Relaxed point defects in HgCd5S12Li12 (Cmm2)

Each is one defect in a periodic cell, named by the atoms that it adds and removes. Nearby atoms may have rearranged, and its site needn't be the most stable one. Unless it was free, the lattice is the bulk crystal's, which may come from another functional.

S in place of one Li atom (Cd20Hg4Li47S49, charge +3), loosely relaxed in r2SCAN+rVV10:
120
Lattice="8.0756 -8.1269 0 -8.0756 -8.1269 0 0 0 -17.5679" pbc="T T T"
Cd 0.024 -11.755 -17.435
Cd -4.061 -8.557 -17.439
Hg 4.091 -11.609 -17.303
Hg -0.051 -0.585 -17.299
S -1.995 -12.202 -16.12
S 2.014 -12.185 -16.054
S -6.049 -8.132 -16.051
S -2.041 -8.121 -16.121
S 2.059 -8.131 -16.111
S 5.97 -8.125 -16.081
S -1.941 -4.066 -16.08
S 1.981 -4.061 -16.11
Cd -1.993 -14.207 -14.554
Cd -2.017 -10.161 -14.555
Cd -2.048 -6.113 -14.555
Cd 2.019 -6.097 -14.571
Cd 2.01 -10.115 -14.516
Cd -6.056 -6.094 -14.528
Cd 2.023 -2.077 -14.514
Cd -2.019 -2.033 -14.507
S 0.004 -14.22 -13.013
S -4.028 -10.163 -13.007
S -0.01 -10.154 -13.008
S 4.031 -10.16 -12.997
S -4.044 -6.097 -13.012
S -0.006 -6.096 -13.038
S 4.042 -6.094 -13.039
S 0.004 -2.03 -12.996
Li 0 -12.188 -11.835
Li -8.074 -8.123 -11.831
Li -4.039 -8.129 -11.834
Li -0.006 -8.118 -11.839
Li 4.04 -8.117 -11.839
Li -4.042 -4.066 -11.83
Li -0.005 -4.072 -11.838
Li 4.042 -4.072 -11.839
Li -2.015 -6.096 -11.465
Li 2.018 -6.094 -11.481
Li 6.05 -6.093 -11.466
Li -2.019 -10.158 -11.45
Li 2.015 -10.154 -11.44
Li -6.058 -6.095 -11.445
Li -2.02 -2.031 -11.434
Li 2.02 -2.036 -11.44
S -2.019 -12.193 -10.318
S 2.016 -12.19 -10.315
S -6.057 -8.128 -10.314
S -2.022 -8.123 -10.318
S 2.016 -8.116 -10.32
S 6.057 -8.118 -10.317
S -2.022 -4.071 -10.316
S 2.02 -4.073 -10.319
Cd -0.002 -12.183 -8.765
Cd 4.036 -12.182 -8.765
Cd -4.039 -8.131 -8.765
Cd -0.002 -8.113 -8.766
Cd 4.035 -8.111 -8.768
Cd 0 -4.075 -8.766
Cd 4.037 -4.074 -8.764
Cd -0.001 -0.006 -8.765
S 0.007 -14.222 -7.164
S -4.031 -10.166 -7.167
S -0.012 -10.148 -7.171
S 4.051 -10.146 -7.172
S -4.05 -6.093 -7.163
S -0.004 -6.094 -7.165
S 4.038 -6.093 -7.165
S -0.017 -2.039 -7.168
Li 2.016 -14.212 -5.955
Li 2.02 -9.991 -6.006
Li 2.013 -2.204 -6.006
Li -2.013 -14.218 -5.941
Li -2.021 -10.158 -5.903
Li 6.054 -10.158 -5.898
Li -2.029 -6.097 -5.942
Li 2.017 -6.094 -5.908
Li -0.029 -12.176 -5.831
Li -4.012 -8.135 -5.829
Li -0.021 -8.106 -5.782
Li 4.059 -8.105 -5.791
Li 8.044 -8.137 -5.82
Li -0.028 -4.084 -5.789
Li 4.056 -4.083 -5.78
Li -4.011 -4.048 -5.822
S -1.992 -12.193 -4.405
S 2.026 -12.036 -4.45
S -6.069 -8.272 -4.434
S -2.048 -8.125 -4.406
S 2.019 -8.095 -4.409
S 6.089 -8.123 -4.392
S -2.057 -4.068 -4.392
S 2.014 -4.092 -4.408
Li -1.975 -14.212 -3.085
Li -0.001 -12.05 -3.11
Li 4.037 -12.065 -3.056
Li -4.031 -8.272 -3.105
Li -0.02 -8.093 -3.072
Li 4.054 -8.07 -3.112
Li -2.068 -6.106 -3.086
Li -0.022 -4.121 -3.111
Li 4.055 -4.1 -3.071
Li -0.013 -0.131 -3.051
Li -2.019 -10.161 -2.974
Li 6.052 -10.161 -2.973
Li 2.014 -10.048 -2.962
Li 2.02 -2.144 -2.952
Li 2.017 -6.095 -2.929
S -6.059 -6.102 -2.787
S -4.038 -10.204 -1.694
S 0 -10.118 -1.697
S 4.035 -10.096 -1.68
S -0.112 -6.095 -1.693
S 4.145 -6.097 -1.691
S -0.005 -2.097 -1.68
S 0.335 -14.191 -1.63
S -4.38 -6.143 -1.633
Cd 4.015 -8.035 -0.086
Cd 0.019 -4.157 -0.083
Hg 0.037 -8.026 -0.008
Hg 4.002 -4.168 -0.005

S in place of one Li atom (Cd20Hg4Li47S49, charge -1), loosely relaxed in r2SCAN+rVV10:
120
Lattice="8.0756 -8.1269 0 -8.0756 -8.1269 0 0 0 -17.5679" pbc="T T T"
Hg -0.007 -16.237 -17.554
S -2.039 -12.122 -16.151
S 2.038 -12.117 -16.154
S -5.945 -8.215 -16.216
S 5.929 -8.223 -16.22
S -2.061 -8.101 -16.089
S 2.044 -8.099 -16.09
S -1.972 -4.057 -16.081
S 1.976 -4.053 -16.079
Cd -5.79 -6.093 -14.793
Cd 5.789 -6.097 -14.792
Cd -6.076 -10.131 -14.557
Cd -2.013 -10.146 -14.558
Cd 2.002 -10.137 -14.555
Cd 6.068 -10.14 -14.557
Cd -2.021 -6.08 -14.56
Cd 2.014 -6.08 -14.561
S 0.005 -14.812 -13.864
S -0.007 -10.084 -13.057
S -4.051 -10.155 -13.017
S 4.041 -10.16 -13.018
S -4.045 -6.064 -12.984
S 4.04 -6.069 -12.986
S -0.003 -6.043 -13.01
S -0.005 -2.026 -12.972
S -0.021 -13.616 -12.16
Li -0.003 -8.092 -11.884
Li -0.01 -16.082 -11.848
Li -4.009 -12.15 -11.778
Li 3.998 -12.15 -11.772
Li -4.043 -8.131 -11.836
Li 4.023 -8.139 -11.839
Li -0.003 -4.042 -11.803
Li 1.84 -10.252 -11.47
Li -1.869 -10.244 -11.475
Li -6.066 -10.145 -11.469
Li 6.057 -10.147 -11.47
Li -2.014 -6.082 -11.466
Li 2.007 -6.085 -11.464
Li -2.092 -14.113 -11.221
Li 2.051 -14.103 -11.217
S -6.025 -8.139 -10.277
S -2.012 -8.135 -10.337
S 1.995 -8.139 -10.336
S 6.004 -8.147 -10.273
S -1.989 -4.057 -10.303
S 1.986 -4.057 -10.305
S -2.199 -12.081 -10.097
S 2.193 -12.081 -10.092
Cd -0.005 -12.174 -8.857
Cd -0.013 -16.236 -8.761
Cd -3.996 -8.134 -8.722
Cd -0.007 -8.12 -8.75
Cd 3.976 -8.138 -8.723
Cd -0.004 -4.045 -8.721
Cd -3.904 -4.02 -8.63
Cd 3.905 -4.019 -8.631
S -0.004 -14.204 -7.183
S -0.004 -10.141 -7.16
S -0.003 -6.088 -7.151
S -4.075 -10.114 -7.072
S 4.068 -10.115 -7.068
S -4 -6.102 -7.114
S 3.993 -6.102 -7.119
S -0.003 -2.013 -7.141
Li -2.023 -14.207 -5.897
Li 2.015 -14.207 -5.896
Li -2.018 -10.146 -5.875
Li 2.01 -10.146 -5.875
Li -0.002 -16.208 -5.758
Li -0.004 -12.18 -5.805
Li -6.084 -10.126 -5.83
Li 6.079 -10.126 -5.828
Li -0.003 -8.133 -5.755
Li -2.001 -6.093 -5.842
Li 1.996 -6.094 -5.845
Li -0.004 -4.05 -5.759
Li 4.039 -12.181 -5.726
Li -4.042 -8.101 -5.729
Li 4.038 -8.1 -5.731
Li 4.029 -4.055 -5.728
S -2.014 -12.188 -4.41
S 2.006 -12.188 -4.409
S -6.076 -8.099 -4.383
S -2.007 -8.116 -4.383
S 2.002 -8.116 -4.385
S 6.071 -8.099 -4.383
S -2.014 -4.055 -4.39
S 2.007 -4.055 -4.392
Li -0.005 -12.191 -3.065
Li -4.043 -8.105 -3.079
Li 4.038 -8.105 -3.081
Li -0.004 -4.053 -3.051
Li -0.002 -16.24 -2.995
Li 4.027 -12.192 -3.039
Li -2.002 -10.158 -2.966
Li 1.995 -10.158 -2.966
Li -0.002 -8.118 -3.001
Li 4.04 -4.066 -3.04
Li -2.015 -14.209 -2.935
Li 2.009 -14.209 -2.934
Li 6.064 -10.146 -2.943
Li -2.013 -6.084 -2.934
Li 2.007 -6.084 -2.937
Li 2.006 -2.019 -2.944
S -4.027 -10.148 -1.724
S 4.02 -10.146 -1.725
S -4.034 -6.091 -1.669
S 4.027 -6.091 -1.669
S -0.002 -2.044 -1.655
S -0.004 -14.197 -1.639
S -0.003 -10.165 -1.649
S -0.002 -6.074 -1.644
Cd -3.963 -8.149 -0.152
Cd 3.943 -8.147 -0.153
Cd -0.004 -12.19 -0.055
Cd 0.001 -4.053 -0.071
Hg -3.969 -4.011 -0.064
Hg 3.975 -4.014 -0.062
Hg -0.01 -8.125 -0.01

S in place of one Li atom (Cd20Hg4Li47S49, charge +2, atomic moments summing to 0.7 μB), loosely relaxed in r2SCAN+rVV10:
120
Lattice="8.0756 -8.1269 0 -8.0756 -8.1269 0 0 0 -17.5679" pbc="T T T"
Cd 0.024 -11.831 -17.481
Cd -4.062 -8.486 -17.481
Hg 4.084 -11.643 -17.341
Hg -0.045 -0.548 -17.341
S -2.004 -12.186 -16.114
S -2.038 -8.132 -16.115
S 2.053 -8.131 -16.117
S 5.962 -8.135 -16.089
S -1.931 -4.056 -16.089
S 1.988 -4.06 -16.117
S 2.016 -12.16 -16.045
S -6.048 -8.159 -16.044
Cd -1.997 -14.207 -14.576
Cd -2.02 -10.159 -14.553
Cd -6.057 -6.094 -14.557
Cd -2.043 -6.111 -14.577
Cd 2.018 -6.096 -14.584
Cd 6.054 -10.159 -14.515
Cd 2.011 -10.1 -14.514
Cd 2.025 -2.092 -14.512
S 0.003 -14.221 -13.025
S -4.028 -10.168 -13
S 4.035 -10.155 -12.994
S -0.013 -10.15 -13
S -4.043 -6.096 -13.026
S -0.008 -6.095 -13.045
S 4.043 -6.095 -13.046
S -0.001 -2.035 -12.993
Li 0.002 -12.19 -11.837
Li 4.031 -12.194 -11.835
Li -8.07 -8.123 -11.834
Li -4.042 -8.127 -11.838
Li -0.009 -8.113 -11.838
Li 4.042 -8.114 -11.839
Li -0.007 -4.076 -11.837
Li 4.044 -4.077 -11.838
Li -2.017 -14.221 -11.487
Li -6.057 -6.095 -11.46
Li -2.023 -6.096 -11.486
Li 2.018 -6.095 -11.5
Li -2.02 -10.158 -11.446
Li 2.015 -10.152 -11.44
Li 6.055 -10.158 -11.435
Li 2.02 -2.039 -11.439
S -2.013 -12.202 -10.327
S 2.016 -12.191 -10.319
S -6.056 -8.126 -10.319
S -2.028 -8.115 -10.327
S 2.016 -8.108 -10.325
S 6.063 -8.112 -10.328
S -2.029 -4.078 -10.328
S 2.019 -4.082 -10.325
Cd 0 -16.251 -8.756
Cd -0.003 -12.194 -8.757
Cd -4.039 -8.122 -8.757
Cd -0.009 -8.108 -8.769
Cd 4.043 -8.104 -8.771
Cd -4.04 -4.065 -8.756
Cd -0.007 -4.084 -8.771
Cd 4.045 -4.081 -8.769
S 0.022 -14.223 -7.169
S -4.016 -10.18 -7.195
S -0.026 -10.136 -7.195
S 4.063 -10.134 -7.198
S -4.064 -6.094 -7.169
S -0.015 -6.096 -7.169
S 4.05 -6.094 -7.169
S -0.029 -2.056 -7.197
Li 2.019 -10.052 -6.001
Li 2.015 -2.138 -6
Li -1.995 -14.219 -5.929
Li -2.021 -10.158 -5.898
Li 6.055 -10.158 -5.9
Li -2.046 -6.097 -5.931
Li 2.017 -6.095 -5.916
Li 2.017 -14.221 -5.838
Li -4.018 -12.205 -5.781
Li -0.004 -12.162 -5.832
Li 4.038 -12.161 -5.827
Li -4.038 -8.154 -5.832
Li -0.023 -8.111 -5.782
Li 4.06 -8.111 -5.793
Li -0.027 -4.079 -5.793
Li -0.004 -0.028 -5.827
S 2.02 -12.024 -4.535
S -6.061 -8.293 -4.534
S -1.98 -12.201 -4.393
S -2.061 -8.116 -4.394
S 2.019 -8.085 -4.423
S 6.103 -8.116 -4.387
S -2.07 -4.074 -4.387
S 2.015 -4.105 -4.423
Li 0.071 -12.102 -3.124
Li 3.955 -12.106 -3.085
Li -4.111 -8.216 -3.123
Li -0.015 -8.095 -3.073
Li 4.052 -8.071 -3.116
Li -2.065 -6.101 -3.051
Li -0.018 -4.12 -3.117
Li 4.05 -4.095 -3.072
Li 0.077 -0.087 -3.085
Li -1.977 -14.216 -3.049
Li -2.021 -10.159 -2.965
Li 6.054 -10.159 -2.968
Li 2.01 -10.074 -3.035
Li 2.024 -2.117 -3.034
Li 2.017 -6.095 -2.944
S 2.013 -14.224 -2.411
S -4.057 -10.187 -1.704
S 0.016 -10.131 -1.706
S 4.016 -10.107 -1.698
S -0.099 -6.094 -1.683
S 4.131 -6.097 -1.682
S 0.017 -2.085 -1.699
S 0.244 -14.193 -1.374
S -4.292 -6.126 -1.377
Cd 4.007 -8.064 -0.1
Cd 0.029 -4.128 -0.1
Hg 0.022 -8.079 -0.029
Hg 4.016 -4.113 -0.028

S in place of one Hg atom (Cd20Hg3Li48S49, charge +2), loosely relaxed in r2SCAN+rVV10:
120
Lattice="8.0756 -8.1269 0 -8.0756 -8.1269 0 0 0 -17.5679" pbc="T T T"
S 0.001 -0.016 -17.35
S -6.388 -8.15 -16.173
S 6.383 -8.148 -16.17
S -1.989 -12.181 -16.136
S 1.986 -12.173 -16.135
S -2.123 -8.13 -16.118
S 2.128 -8.127 -16.119
S -1.998 -4.079 -16.131
S 1.998 -4.08 -16.134
Cd -2.015 -10.15 -14.602
Cd 2.012 -10.148 -14.606
Cd -2.017 -6.108 -14.602
Cd 2.013 -6.111 -14.606
Cd -1.975 -14.059 -14.52
Cd 1.976 -14.066 -14.526
Cd -1.976 -2.206 -14.509
Cd 1.975 -2.201 -14.517
S -4.059 -10.14 -13.06
S 4.06 -10.139 -13.06
S -4.063 -6.118 -13.063
S 4.062 -6.12 -13.064
S -0.003 -14.252 -12.985
S -0.002 -10.169 -13.046
S 0 -6.085 -13.044
S -0.003 -2.009 -12.978
Li -0.001 -8.128 -11.855
Li -4.039 -4.065 -11.857
Li 4.038 -4.066 -11.857
Li -0.002 -12.187 -11.815
Li -4.052 -8.128 -11.825
Li 4.05 -8.128 -11.824
Li -0.002 -4.07 -11.81
Li -0.001 -0.002 -11.755
Li -2.007 -10.153 -11.478
Li 2.004 -10.154 -11.48
Li -2.007 -6.102 -11.48
Li 2.004 -6.102 -11.48
Li -6.034 -10.155 -11.422
Li 6.032 -10.155 -11.419
Li -6.035 -6.101 -11.426
Li 6.032 -6.1 -11.424
S -2.026 -12.178 -10.335
S 2.023 -12.178 -10.337
S -6.053 -8.127 -10.298
S -2.022 -8.127 -10.341
S 2.021 -8.127 -10.341
S 6.051 -8.126 -10.297
S -2.027 -4.079 -10.334
S 2.024 -4.078 -10.335
Cd 0 -8.123 -8.751
Cd 0 -16.251 -8.714
Cd -4.038 -12.187 -8.738
Cd -0.002 -12.182 -8.745
Cd 4.035 -12.189 -8.738
Cd -4.018 -8.123 -8.729
Cd 4.017 -8.123 -8.728
Cd -0.002 -4.068 -8.744
S -0.002 -14.211 -7.166
S -4.041 -10.158 -7.164
S -0.001 -10.152 -7.175
S 4.037 -10.159 -7.164
S -4.037 -6.089 -7.161
S -0.002 -6.096 -7.171
S 4.033 -6.089 -7.161
S -0.002 -2.038 -7.166
Li -2.019 -14.216 -5.885
Li 2.016 -14.217 -5.885
Li 6.057 -10.154 -5.883
Li -2.019 -10.15 -5.887
Li 2.016 -10.149 -5.887
Li -2.017 -6.099 -5.882
Li 2.013 -6.099 -5.882
Li 2.014 -2.027 -5.883
Li -0.002 -12.184 -5.774
Li 4.039 -12.185 -5.757
Li -4.046 -8.124 -5.77
Li -0.002 -8.125 -5.764
Li 4.042 -8.124 -5.771
Li 8.073 -8.124 -5.751
Li -0.002 -4.06 -5.771
Li 4.033 -4.058 -5.757
S -2.023 -12.181 -4.392
S 2.019 -12.181 -4.392
S -6.073 -8.125 -4.394
S -2.024 -8.122 -4.401
S 2.019 -8.122 -4.401
S 6.069 -8.125 -4.394
S -2.014 -4.057 -4.379
S 2.01 -4.057 -4.378
Li -0.002 -12.119 -3.096
Li -4.05 -8.123 -3.104
Li 4.045 -8.122 -3.105
Li -0.002 -4.145 -3.087
Li -0.002 -16.231 -3.001
Li -2.013 -14.214 -2.964
Li 2.009 -14.215 -2.964
Li -4.039 -12.185 -3.04
Li 4.036 -12.184 -3.041
Li -6.068 -10.145 -2.952
Li 6.064 -10.145 -2.953
Li -0.002 -8.126 -3.048
Li -2.03 -10.139 -2.945
Li 2.025 -10.138 -2.944
Li -2.032 -6.11 -2.941
Li 2.027 -6.11 -2.94
S -0.003 -14.172 -1.647
S -4.068 -10.138 -1.643
S -0.003 -10.143 -1.646
S 4.063 -10.136 -1.643
S -4.069 -6.11 -1.645
S -0.003 -6.106 -1.643
S 4.064 -6.111 -1.643
S -0.003 -2.038 -1.584
Hg -4.033 -12.187 -0.074
Cd -0.001 -12.154 -0.112
Hg 4.032 -12.186 -0.074
Cd -4.052 -8.124 -0.131
Cd 4.044 -8.124 -0.133
Cd 0 -4.111 -0.085
Hg 0.003 -8.137 -0.013

S in place of one Hg atom (Cd20Hg3Li48S49, charge +1, atomic moments summing to 0.7 μB), loosely relaxed in r2SCAN+rVV10:
120
Lattice="8.0756 -8.1269 0 -8.0756 -8.1269 0 0 0 -17.5679" pbc="T T T"
S -0.003 -0.009 -17.13
S -1.975 -12.169 -16.133
S 1.973 -12.168 -16.133
S -2.129 -8.128 -16.127
S 2.128 -8.128 -16.127
S -1.976 -4.084 -16.133
S 1.975 -4.084 -16.133
S -6.335 -8.13 -16.011
S 6.331 -8.13 -16.009
Cd -2.016 -10.148 -14.61
Cd 2.014 -10.147 -14.611
Cd -2.016 -6.106 -14.611
Cd 2.014 -6.106 -14.611
Cd -1.982 -14.054 -14.52
Cd 1.979 -14.054 -14.521
Cd -1.983 -2.201 -14.516
Cd 1.98 -2.201 -14.517
S -0.001 -14.221 -12.962
S -4.051 -10.152 -13.043
S -0.001 -10.161 -13.043
S 4.049 -10.151 -13.042
S -4.053 -6.104 -13.045
S -0.001 -6.093 -13.043
S 4.051 -6.104 -13.045
S -0.001 -2.034 -12.96
Li -0.001 -8.127 -11.855
Li -0.001 -12.172 -11.808
Li -4.056 -8.127 -11.836
Li 4.053 -8.127 -11.835
Li -4.04 -4.064 -11.843
Li -0.001 -4.083 -11.806
Li 4.037 -4.065 -11.843
Li -0.001 0 -11.784
Li -2.014 -10.153 -11.489
Li 2.011 -10.153 -11.489
Li -2.015 -6.101 -11.491
Li 2.011 -6.101 -11.491
Li -6.046 -10.162 -11.43
Li 6.044 -10.162 -11.429
Li -6.046 -6.093 -11.432
Li 6.044 -6.093 -11.432
S -2.025 -12.173 -10.325
S 2.022 -12.173 -10.325
S -6.057 -8.126 -10.304
S -2.023 -8.127 -10.343
S 2.02 -8.127 -10.342
S 6.055 -8.127 -10.304
S -2.025 -4.082 -10.324
S 2.022 -4.082 -10.324
Cd -0.001 -8.124 -8.754
Cd -0.001 -16.25 -8.714
Cd -0.002 -12.183 -8.738
Cd 4.036 -12.188 -8.738
Cd -4.024 -8.124 -8.739
Cd 4.021 -8.124 -8.739
Cd -0.002 -4.065 -8.738
Cd 4.037 -4.062 -8.738
S -0.002 -14.211 -7.168
S -4.043 -10.156 -7.178
S 4.039 -10.156 -7.178
S -0.002 -10.148 -7.179
S -4.041 -6.094 -7.177
S -0.002 -6.101 -7.177
S 4.038 -6.094 -7.177
S -0.002 -2.037 -7.168
Li -2.021 -14.218 -5.883
Li 2.018 -14.218 -5.883
Li 6.054 -10.157 -5.882
Li -2.025 -10.149 -5.888
Li 2.021 -10.149 -5.888
Li -2.024 -6.1 -5.886
Li 2.021 -6.1 -5.886
Li 2.018 -2.03 -5.882
Li -0.002 -12.178 -5.771
Li 4.037 -12.187 -5.769
Li -4.048 -8.125 -5.771
Li -0.002 -8.125 -5.758
Li 4.044 -8.124 -5.771
Li -0.002 -4.068 -5.77
Li 4.035 -4.061 -5.769
Li 8.074 -8.124 -5.724
S -2.034 -12.165 -4.421
S 2.03 -12.165 -4.421
S -6.062 -8.125 -4.41
S -2.026 -8.124 -4.409
S 2.022 -8.124 -4.409
S 6.058 -8.125 -4.41
S -2.033 -4.083 -4.419
S 2.029 -4.083 -4.419
Li -0.002 -12.157 -3.103
Li -4.055 -8.123 -3.096
Li 4.052 -8.123 -3.096
Li -0.002 -4.097 -3.1
Li -2.004 -14.202 -2.98
Li 2 -14.202 -2.98
Li -4.039 -12.187 -3.045
Li 4.036 -12.187 -3.045
Li -0.002 -8.125 -3.041
Li -2.005 -2.045 -2.979
Li 2.001 -2.045 -2.979
Li -0.002 -16.25 -2.925
Li -2.028 -10.141 -2.94
Li 2.024 -10.141 -2.94
Li -2.028 -6.108 -2.938
Li 2.024 -6.108 -2.938
S -0.002 -14.143 -1.741
S -0.002 -10.145 -1.651
S -0.002 -2.107 -1.737
S -4.074 -10.137 -1.643
S 4.07 -10.136 -1.643
S -4.075 -6.112 -1.642
S -0.002 -6.106 -1.649
S 4.07 -6.112 -1.642
Cd 0 -12.22 -0.151
Hg -4.038 -12.187 -0.053
Hg 4.037 -12.186 -0.053
Cd -4.108 -8.124 -0.11
Cd 4.106 -8.124 -0.109
Cd 0 -4.036 -0.148
Hg 0.001 -8.128 -0.032

S in place of one Cd atom (Cd19Hg4Li48S49, charge +2), loosely relaxed in r2SCAN+rVV10:
120
Lattice="8.0756 -8.1269 0 -8.0756 -8.1269 0 0 0 -17.5679" pbc="T T T"
S -1.941 -12.195 -16.073
S -2.066 -8.136 -16.075
S 2.132 -12.553 -16.047
S 1.994 -8.226 -16.038
S 5.953 -8.11 -16.033
S -6.061 -7.756 -16.04
S -1.885 -4.059 -16.029
S 2.057 -3.966 -16.043
S -6.029 -6.09 -14.856
Cd -2.02 -10.164 -14.565
Cd -1.98 -6.128 -14.563
Cd 2.022 -6.093 -14.602
Cd -2.034 -14.194 -14.519
Cd 2.018 -10.248 -14.524
Cd -6.057 -10.068 -14.523
Cd 6.056 -10.141 -14.539
S -4.091 -6.085 -13.124
S -0.067 -14.228 -12.954
S 0.001 -10.196 -13.024
S 4.029 -10.195 -13.018
S -4.038 -10.116 -13.021
S 0.01 -6.093 -13.02
S 4.001 -6.095 -13.008
S 0.003 -1.996 -13.018
Li 0.026 -8.147 -11.855
Li 0.026 -4.043 -11.85
Li -0.029 -12.199 -11.801
Li -4.055 -8.095 -11.828
Li 4.012 -8.14 -11.841
Li 8.047 -8.121 -11.793
Li -4.057 -4.086 -11.821
Li 4.012 -4.047 -11.846
Li 1.963 -14.22 -11.537
Li -2.03 -10.155 -11.465
Li 6.044 -10.16 -11.456
Li 2.021 -6.094 -11.452
Li 2.01 -10.179 -11.423
Li -6.055 -10.136 -11.423
Li -1.882 -6.093 -11.427
Li 5.99 -6.095 -11.429
S -2.039 -12.176 -10.316
S 2.016 -12.221 -10.321
S -6.06 -8.093 -10.322
S -2.034 -8.12 -10.342
S 2.005 -8.133 -10.321
S 6.036 -8.139 -10.312
S -2.033 -4.068 -10.339
S 2.01 -4.056 -10.32
Cd -0.01 -12.189 -8.743
Cd 4.028 -12.191 -8.739
Cd -4.049 -8.131 -8.74
Cd -0.012 -8.123 -8.738
Cd 4.015 -8.121 -8.73
Cd 8.069 -8.122 -8.742
Cd -0.005 -4.07 -8.74
Cd 4.023 -4.067 -8.73
S -0.017 -14.22 -7.169
S -4.033 -10.158 -7.162
S -0.01 -10.156 -7.169
S 4.035 -10.16 -7.165
S -4.021 -6.097 -7.168
S 0.003 -6.096 -7.159
S 4.025 -6.094 -7.151
S -0.003 -2.032 -7.173
Li -2.019 -10.159 -5.871
Li 2.013 -10.159 -5.896
Li -6.057 -6.095 -5.929
Li -2.01 -6.096 -5.882
Li 2.015 -6.095 -5.862
Li 6.047 -6.094 -5.881
Li -2.019 -2.031 -5.891
Li 2.02 -2.031 -5.897
Li -0.019 -12.191 -5.782
Li -4.019 -8.125 -5.781
Li 0.009 -8.132 -5.751
Li 4.036 -8.132 -5.762
Li 8.073 -8.124 -5.783
Li -4.036 -4.066 -5.782
Li 0.002 -4.056 -5.767
Li 4.03 -4.059 -5.748
S -2.032 -12.184 -4.377
S 2.007 -12.189 -4.423
S -6.045 -8.128 -4.423
S -1.999 -8.137 -4.379
S 2.023 -8.134 -4.372
S 6.068 -8.13 -4.389
S -2.024 -4.057 -4.392
S 2.014 -4.057 -4.373
Li -0.002 -12.168 -3.103
Li 4.008 -12.165 -3.102
Li -4.029 -8.154 -3.11
Li -8.04 -8.148 -3.094
Li 4.054 -8.113 -3.073
Li -0.012 -4.078 -3.075
Li -2.014 -14.217 -2.966
Li 2.013 -10.173 -2.962
Li -6.045 -10.146 -2.964
Li 0.015 -8.131 -3.016
Li -6.054 -6.095 -3.036
Li -2.014 -6.1 -2.979
Li 4.028 -4.064 -3.017
Li -2.015 -2.03 -2.959
Li -2.014 -10.162 -2.91
Li 2.022 -6.096 -2.926
S 0.045 -14.226 -1.676
S -4.065 -6.09 -1.699
S 0.035 -10.212 -1.592
S -4.061 -10.117 -1.604
S 4.022 -10.15 -1.626
S -0.013 -6.075 -1.62
S 4.056 -6.114 -1.617
S 0.027 -2.037 -1.623
Hg 7.619 -8.111 -0.219
Hg -3.569 -4.086 -0.245
Cd -0.066 -12.253 -0.105
Cd -3.937 -8.066 -0.132
Cd 0.122 -4.072 -0.054
Hg -3.992 -12.204 -0.034
Hg -0.01 -8.115 -0.037
Cd 3.952 -8.118 -0.044
